Relaxed crystal structures

ScMoO3 (R-3), relaxed in r2SCAN:
{"group": "R-3", "cell": {"a": 5.225, "c": 14.82}, "sites": [["Sc", "6c", 0, 0, 0.1456], ["Mo", "6c", 0, 0, 0.343], ["O", "18f", -0.0013, 0.3046, 0.2486]]}
